Relaxed crystal structures

GaSb2 (R3m), relaxed in r2SCAN+rVV10:
{"group": "R3m", "cell": {"a": 4.33, "c": 32.569}, "sites": [["Sb", "3a", 0, 0, 0], ["Ga", "3a", 0, 0, 0.6959], ["Sb", "3a", 0, 0, 0.7777], ["Ga", "3a", 0, 0, 0.4705], ["Sb", "3a", 0, 0, 0.5526], ["Sb", "3a", 0, 0, 0.2644]]}

GaSb5 (P3m1), relaxed in r2SCAN+rVV10:
{"group": "P3m1", "cell": {"a": 4.329, "c": 33.134}, "sites": [["Sb", "1a", 0, 0, 0], ["Ga", "1b", "1/3", "2/3", 0.0283], ["Sb", "1b", "1/3", "2/3", 0.1089], ["Ga", "1c", "2/3", "1/3", 0.1347], ["Sb", "1c", "2/3", "1/3", 0.2158], ["Ga", "1a", 0, 0, 0.2415], ["Sb", "1a", 0, 0, 0.3228], ["Sb", "1b", "1/3", "2/3", 0.3671], ["Sb", "1c", "2/3", "1/3", 0.4319], ["Sb", "1a", 0, 0, 0.478], ["Sb", "1b", "1/3", "2/3", 0.5433], ["Sb", "1c", "2/3", "1/3", 0.5895], ["Sb", "1a", 0, 0, 0.6558], ["Sb", "1b", "1/3", "2/3", 0.7019], ["Sb", "1c", "2/3", "1/3", 0.7691], ["Sb", "1a", 0, 0, 0.8152], ["Sb", "1b", "1/3", "2/3", 0.8833], ["Sb", "1c", "2/3", "1/3", 0.9295]]}

InGa3Sb17 (P3m1), relaxed in r2SCAN+rVV10:
{"group": "P3m1", "cell": {"a": 4.346, "c": 38.301}, "sites": [["Sb", "1a", 0, 0, 0], ["Ga", "1b", "1/3", "2/3", 0.0269], ["Sb", "1b", "1/3", "2/3", 0.0966], ["Ga", "1c", "2/3", "1/3", 0.1191], ["Sb", "1c", "2/3", "1/3", 0.1888], ["Ga", "1a", 0, 0, 0.2111], ["Sb", "1a", 0, 0, 0.2814], ["Sb", "1b", "1/3", "2/3", 0.3199], ["Sb", "1c", "2/3", "1/3", 0.3753], ["Sb", "1a", 0, 0, 0.4153], ["Sb", "1b", "1/3", "2/3", 0.4711], ["Sb", "1c", "2/3", "1/3", 0.511], ["Sb", "1a", 0, 0, 0.5679], ["Sb", "1b", "1/3", "2/3", 0.6076], ["Sb", "1c", "2/3", "1/3", 0.665], ["Sb", "1a", 0, 0, 0.7047], ["Sb", "1b", "1/3", "2/3", 0.7619], ["Sb", "1c", "2/3", "1/3", 0.8018], ["Sb", "1a", 0, 0, 0.8573], ["Sb", "1b", "1/3", "2/3", 0.8977], ["In", "1c", "2/3", "1/3", 0.9486]]}

InGa5Sb29 (P3m1), relaxed in r2SCAN+rVV10:
{"group": "P3m1", "cell": {"a": 4.338, "c": 64.291}, "sites": [["Sb", "1a", 0, 0, 0], ["Ga", "1b", "1/3", "2/3", 0.0162], ["Sb", "1b", "1/3", "2/3", 0.0576], ["Ga", "1c", "2/3", "1/3", 0.0711], ["Sb", "1c", "2/3", "1/3", 0.1124], ["Ga", "1a", 0, 0, 0.1259], ["Sb", "1a", 0, 0, 0.1672], ["Ga", "1b", "1/3", "2/3", 0.1807], ["Sb", "1b", "1/3", "2/3", 0.2221], ["Ga", "1c", "2/3", "1/3", 0.2355], ["Sb", "1c", "2/3", "1/3", 0.2774], ["Sb", "1a", 0, 0, 0.3003], ["Sb", "1b", "1/3", "2/3", 0.3334], ["Sb", "1c", "2/3", "1/3", 0.3572], ["Sb", "1a", 0, 0, 0.3907], ["Sb", "1b", "1/3", "2/3", 0.4144], ["Sb", "1c", "2/3", "1/3", 0.4486], ["Sb", "1a", 0, 0, 0.4722], ["Sb", "1b", "1/3", "2/3", 0.507], ["Sb", "1c", "2/3", "1/3", 0.5305], ["Sb", "1a", 0, 0, 0.5656], ["Sb", "1b", "1/3", "2/3", 0.5891], ["Sb", "1c", "2/3", "1/3", 0.6242], ["Sb", "1a", 0, 0, 0.6477], ["Sb", "1b", "1/3", "2/3", 0.6828], ["Sb", "1c", "2/3", "1/3", 0.7063], ["Sb", "1a", 0, 0, 0.7414], ["Sb", "1b", "1/3", "2/3", 0.7649], ["Sb", "1c", "2/3", "1/3", 0.7998], ["Sb", "1a", 0, 0, 0.8233], ["Sb", "1b", "1/3", "2/3", 0.8578], ["Sb", "1c", "2/3", "1/3", 0.8815], ["Sb", "1a", 0, 0, 0.9149], ["Sb", "1b", "1/3", "2/3", 0.9389], ["In", "1c", "2/3", "1/3", 0.9695]]}

InGa5Sb29 (P3m1), relaxed in PBEsol:
{"group": "P3m1", "cell": {"a": 4.337, "c": 63.16}, "sites": [["Sb", "1a", 0, 0, 0], ["Ga", "1b", "1/3", "2/3", 0.0165], ["Sb", "1b", "1/3", "2/3", 0.0587], ["Ga", "1c", "2/3", "1/3", 0.0725], ["Sb", "1c", "2/3", "1/3", 0.1146], ["Ga", "1a", 0, 0, 0.1284], ["Sb", "1a", 0, 0, 0.1705], ["Ga", "1b", "1/3", "2/3", 0.1842], ["Sb", "1b", "1/3", "2/3", 0.2264], ["Ga", "1c", "2/3", "1/3", 0.2401], ["Sb", "1c", "2/3", "1/3", 0.2827], ["Sb", "1a", 0, 0, 0.3061], ["Sb", "1b", "1/3", "2/3", 0.3386], ["Sb", "1c", "2/3", "1/3", 0.363], ["Sb", "1a", 0, 0, 0.3955], ["Sb", "1b", "1/3", "2/3", 0.4199], ["Sb", "1c", "2/3", "1/3", 0.4529], ["Sb", "1a", 0, 0, 0.4772], ["Sb", "1b", "1/3", "2/3", 0.5106], ["Sb", "1c", "2/3", "1/3", 0.5348], ["Sb", "1a", 0, 0, 0.5686], ["Sb", "1b", "1/3", "2/3", 0.5928], ["Sb", "1c", "2/3", "1/3", 0.6265], ["Sb", "1a", 0, 0, 0.6507], ["Sb", "1b", "1/3", "2/3", 0.6845], ["Sb", "1c", "2/3", "1/3", 0.7087], ["Sb", "1a", 0, 0, 0.7424], ["Sb", "1b", "1/3", "2/3", 0.7666], ["Sb", "1c", "2/3", "1/3", 0.8001], ["Sb", "1a", 0, 0, 0.8244], ["Sb", "1b", "1/3", "2/3", 0.8576], ["Sb", "1c", "2/3", "1/3", 0.8819], ["Sb", "1a", 0, 0, 0.9144], ["Sb", "1b", "1/3", "2/3", 0.9389], ["In", "1c", "2/3", "1/3", 0.9694]]}

GaSb5 (Cm), no spin, relaxed in r2SCAN+rVV10:
{"group": "Cm", "cell": {"a": 7.714, "b": 4.297, "c": 32.402, "beta": 90.93}, "sites": [["Sb", "2a", 0, 0, 0], ["Ga", "2a", 0.3386, 0, 0.0289], ["Sb", "2a", 0.3182, 0, 0.1102], ["Ga", "2a", 0.6503, 0, 0.1366], ["Sb", "2a", 0.6459, 0, 0.2184], ["Ga", "2a", -0.0238, 0, 0.2454], ["Sb", "2a", 0.11, 0, 0.3221], ["Sb", "2a", 0.4716, 0, 0.3706], ["Sb", "2a", 0.7667, 0, 0.4313], ["Sb", "2a", 0.1324, 0, 0.4814], ["Sb", "2a", 0.4254, 0, 0.5426], ["Sb", "2a", 0.7902, 0, 0.5928], ["Sb", "2a", 0.0826, 0, 0.6544], ["Sb", "2a", 0.4462, 0, 0.7043], ["Sb", "2a", 0.7385, 0, 0.7666], ["Sb", "2a", 0.1003, 0, 0.8161], ["Sb", "2a", 0.3909, 0, 0.8794], ["Sb", "2a", 0.7483, 0, 0.9279]]}

Ga3Sb17 (Cm), relaxed in r2SCAN+rVV10:
{"group": "Cm", "cell": {"a": 7.738, "b": 4.297, "c": 36.179, "beta": 95.34}, "sites": [["Sb", "2a", 0, 0, 0], ["Ga", "2a", 0.3476, 0, 0.0258], ["Sb", "2a", 0.3521, 0, 0.099], ["Ga", "2a", 0.6923, 0, 0.1226], ["Sb", "2a", 0.7129, 0, 0.1962], ["Ga", "2a", 0.0515, 0, 0.2204], ["Sb", "2a", 0.2097, 0, 0.2894], ["Sb", "2a", 0.5871, 0, 0.333], ["Sb", "2a", 0.9006, 0, 0.3875], ["Sb", "2a", 0.2833, 0, 0.4326], ["Sb", "2a", 0.5944, 0, 0.4875], ["Sb", "2a", 0.9762, 0, 0.5327], ["Sb", "2a", 0.2868, 0, 0.5879], ["Sb", "2a", 0.6679, 0, 0.633], ["Sb", "2a", 0.9785, 0, 0.6886], ["Sb", "2a", 0.3587, 0, 0.7335], ["Sb", "2a", 0.6691, 0, 0.7894], ["Sb", "2a", 0.0482, 0, 0.8341], ["Sb", "2a", 0.3574, 0, 0.8909], ["Sb", "2a", 0.7314, 0, 0.9345]]}

GaSb5 (R3m), no spin, relaxed in r2SCAN+rVV10:
{"group": "R3m", "cell": {"a": 4.341, "c": 101.349}, "sites": [["Sb", "3a", 0, 0, 0], ["Ga", "3a", 0, 0, 0.3418], ["Sb", "3a", 0, 0, 0.3681], ["Ga", "3a", 0, 0, 0.7099], ["Sb", "3a", 0, 0, 0.7363], ["Ga", "3a", 0, 0, 0.078], ["Sb", "3a", 0, 0, 0.1046], ["Sb", "3a", 0, 0, 0.4523], ["Sb", "3a", 0, 0, 0.8067], ["Sb", "3a", 0, 0, 0.1551], ["Sb", "3a", 0, 0, 0.5096], ["Sb", "3a", 0, 0, 0.858], ["Sb", "3a", 0, 0, 0.2128], ["Sb", "3a", 0, 0, 0.5612], ["Sb", "3a", 0, 0, 0.9161], ["Sb", "3a", 0, 0, 0.2646], ["Sb", "3a", 0, 0, 0.6197], ["Sb", "3a", 0, 0, 0.9683]]}

InGa6Sb29 (P3m1), relaxed in r2SCAN+rVV10:
{"group": "P3m1", "cell": {"a": 4.319, "c": 66.016}, "sites": [["Sb", "1a", 0, 0, 0], ["Ga", "1b", "1/3", "2/3", 0.016], ["Sb", "1b", "1/3", "2/3", 0.0561], ["Ga", "1c", "2/3", "1/3", 0.0695], ["Sb", "1c", "2/3", "1/3", 0.1096], ["Ga", "1a", 0, 0, 0.1229], ["Sb", "1a", 0, 0, 0.163], ["Ga", "1b", "1/3", "2/3", 0.1763], ["Sb", "1b", "1/3", "2/3", 0.2164], ["Ga", "1c", "2/3", "1/3", 0.2297], ["Sb", "1c", "2/3", "1/3", 0.2699], ["Ga", "1a", 0, 0, 0.2834], ["Sb", "1a", 0, 0, 0.3237], ["Sb", "1b", "1/3", "2/3", 0.3486], ["Sb", "1c", "2/3", "1/3", 0.3755], ["Sb", "1a", 0, 0, 0.4039], ["Sb", "1b", "1/3", "2/3", 0.429], ["Sb", "1c", "2/3", "1/3", 0.4601], ["Sb", "1a", 0, 0, 0.4841], ["Sb", "1b", "1/3", "2/3", 0.5172], ["Sb", "1c", "2/3", "1/3", 0.5406], ["Sb", "1a", 0, 0, 0.5745], ["Sb", "1b", "1/3", "2/3", 0.5977], ["Sb", "1c", "2/3", "1/3", 0.6319], ["Sb", "1a", 0, 0, 0.6549], ["Sb", "1b", "1/3", "2/3", 0.6893], ["Sb", "1c", "2/3", "1/3", 0.7123], ["Sb", "1a", 0, 0, 0.7467], ["Sb", "1b", "1/3", "2/3", 0.7697], ["Sb", "1c", "2/3", "1/3", 0.8039], ["Sb", "1a", 0, 0, 0.827], ["Sb", "1b", "1/3", "2/3", 0.8608], ["Sb", "1c", "2/3", "1/3", 0.884], ["Sb", "1a", 0, 0, 0.9168], ["Sb", "1b", "1/3", "2/3", 0.9402], ["In", "1c", "2/3", "1/3", 0.9703]]}

InSb (P63mc), relaxed in r2SCAN+rVV10:
{"group": "P6_3mc", "cell": {"a": 4.597, "c": 7.575}, "sites": [["In", "2b", "1/3", "2/3", 0], ["Sb", "2b", "1/3", "2/3", 0.3737]]}

In16Ga3Sb25 (P3m1), no spin, relaxed in r2SCAN+rVV10:
{"group": "P3m1", "cell": {"a": 4.531, "c": 82.061}, "sites": [["Sb", "1a", 0, 0, 0], ["In", "1b", "1/3", "2/3", 0.0141], ["Sb", "1b", "1/3", "2/3", 0.0486], ["In", "1a", 0, 0, 0.0607], ["Sb", "1a", 0, 0, 0.0952], ["In", "1b", "1/3", "2/3", 0.1073], ["Sb", "1b", "1/3", "2/3", 0.1418], ["In", "1a", 0, 0, 0.1539], ["Sb", "1a", 0, 0, 0.1883], ["In", "1b", "1/3", "2/3", 0.2004], ["Sb", "1b", "1/3", "2/3", 0.2348], ["In", "1a", 0, 0, 0.2469], ["Sb", "1a", 0, 0, 0.2814], ["In", "1b", "1/3", "2/3", 0.2934], ["Sb", "1b", "1/3", "2/3", 0.3279], ["In", "1a", 0, 0, 0.34], ["Sb", "1a", 0, 0, 0.3744], ["In", "1b", "1/3", "2/3", 0.3865], ["Sb", "1b", "1/3", "2/3", 0.4209], ["In", "1a", 0, 0, 0.433], ["Sb", "1a", 0, 0, 0.4674], ["In", "1b", "1/3", "2/3", 0.4795], ["Sb", "1b", "1/3", "2/3", 0.514], ["In", "1a", 0, 0, 0.526], ["Sb", "1a", 0, 0, 0.5605], ["In", "1b", "1/3", "2/3", 0.5726], ["Sb", "1b", "1/3", "2/3", 0.607], ["In", "1a", 0, 0, 0.6191], ["Sb", "1a", 0, 0, 0.6535], ["In", "1b", "1/3", "2/3", 0.6656], ["Sb", "1b", "1/3", "2/3", 0.7], ["In", "1a", 0, 0, 0.7121], ["Sb", "1a", 0, 0, 0.7467], ["Ga", "1b", "1/3", "2/3", 0.7564], ["Sb", "1b", "1/3", "2/3", 0.7888], ["Ga", "1c", "2/3", "1/3", 0.7983], ["Sb", "1c", "2/3", "1/3", 0.8308], ["Ga", "1a", 0, 0, 0.8402], ["Sb", "1a", 0, 0, 0.8727], ["Sb", "1b", "1/3", "2/3", 0.8893], ["Sb", "1c", "2/3", "1/3", 0.9137], ["Sb", "1a", 0, 0, 0.9315], ["Sb", "1b", "1/3", "2/3", 0.9563], ["Sb", "1c", "2/3", "1/3", 0.9741]]}

In13Ga3Sb22 (P3m1), no spin, relaxed in r2SCAN+rVV10:
{"group": "P3m1", "cell": {"a": 4.518, "c": 70.762}, "sites": [["Sb", "1a", 0, 0, 0], ["In", "1b", "1/3", "2/3", 0.0165], ["Sb", "1b", "1/3", "2/3", 0.0564], ["In", "1a", 0, 0, 0.0706], ["Sb", "1a", 0, 0, 0.1106], ["In", "1b", "1/3", "2/3", 0.1247], ["Sb", "1b", "1/3", "2/3", 0.1646], ["In", "1a", 0, 0, 0.1788], ["Sb", "1a", 0, 0, 0.2187], ["In", "1b", "1/3", "2/3", 0.2328], ["Sb", "1b", "1/3", "2/3", 0.2727], ["In", "1a", 0, 0, 0.2869], ["Sb", "1a", 0, 0, 0.3268], ["In", "1b", "1/3", "2/3", 0.3409], ["Sb", "1b", "1/3", "2/3", 0.3808], ["In", "1a", 0, 0, 0.3949], ["Sb", "1a", 0, 0, 0.4349], ["In", "1b", "1/3", "2/3", 0.449], ["Sb", "1b", "1/3", "2/3", 0.4889], ["In", "1a", 0, 0, 0.503], ["Sb", "1a", 0, 0, 0.5429], ["In", "1b", "1/3", "2/3", 0.557], ["Sb", "1b", "1/3", "2/3", 0.5969], ["In", "1a", 0, 0, 0.6111], ["Sb", "1a", 0, 0, 0.651], ["In", "1b", "1/3", "2/3", 0.6651], ["Sb", "1b", "1/3", "2/3", 0.7052], ["Ga", "1a", 0, 0, 0.7165], ["Sb", "1a", 0, 0, 0.754], ["Ga", "1c", "2/3", "1/3", 0.7653], ["Sb", "1c", "2/3", "1/3", 0.8033], ["Ga", "1a", 0, 0, 0.8143], ["Sb", "1a", 0, 0, 0.8519], ["Sb", "1b", "1/3", "2/3", 0.8713], ["Sb", "1c", "2/3", "1/3", 0.8997], ["Sb", "1a", 0, 0, 0.9204], ["Sb", "1b", "1/3", "2/3", 0.9492], ["Sb", "1c", "2/3", "1/3", 0.97]]}

In13Ga3Sb22 (P3m1), relaxed in r2SCAN+rVV10:
{"group": "P3m1", "cell": {"a": 4.518, "c": 70.762}, "sites": [["Sb", "1a", 0, 0, 0], ["In", "1b", "1/3", "2/3", 0.0165], ["Sb", "1b", "1/3", "2/3", 0.0564], ["In", "1a", 0, 0, 0.0706], ["Sb", "1a", 0, 0, 0.1106], ["In", "1b", "1/3", "2/3", 0.1247], ["Sb", "1b", "1/3", "2/3", 0.1646], ["In", "1a", 0, 0, 0.1788], ["Sb", "1a", 0, 0, 0.2187], ["In", "1b", "1/3", "2/3", 0.2328], ["Sb", "1b", "1/3", "2/3", 0.2728], ["In", "1a", 0, 0, 0.2869], ["Sb", "1a", 0, 0, 0.3268], ["In", "1b", "1/3", "2/3", 0.3409], ["Sb", "1b", "1/3", "2/3", 0.3808], ["In", "1a", 0, 0, 0.3949], ["Sb", "1a", 0, 0, 0.4349], ["In", "1b", "1/3", "2/3", 0.449], ["Sb", "1b", "1/3", "2/3", 0.4889], ["In", "1a", 0, 0, 0.503], ["Sb", "1a", 0, 0, 0.5429], ["In", "1b", "1/3", "2/3", 0.557], ["Sb", "1b", "1/3", "2/3", 0.5969], ["In", "1a", 0, 0, 0.6111], ["Sb", "1a", 0, 0, 0.651], ["In", "1b", "1/3", "2/3", 0.6651], ["Sb", "1b", "1/3", "2/3", 0.7052], ["Ga", "1a", 0, 0, 0.7165], ["Sb", "1a", 0, 0, 0.754], ["Ga", "1c", "2/3", "1/3", 0.7653], ["Sb", "1c", "2/3", "1/3", 0.8033], ["Ga", "1a", 0, 0, 0.8143], ["Sb", "1a", 0, 0, 0.8519], ["Sb", "1b", "1/3", "2/3", 0.8713], ["Sb", "1c", "2/3", "1/3", 0.8997], ["Sb", "1a", 0, 0, 0.9204], ["Sb", "1b", "1/3", "2/3", 0.9492], ["Sb", "1c", "2/3", "1/3", 0.97]]}
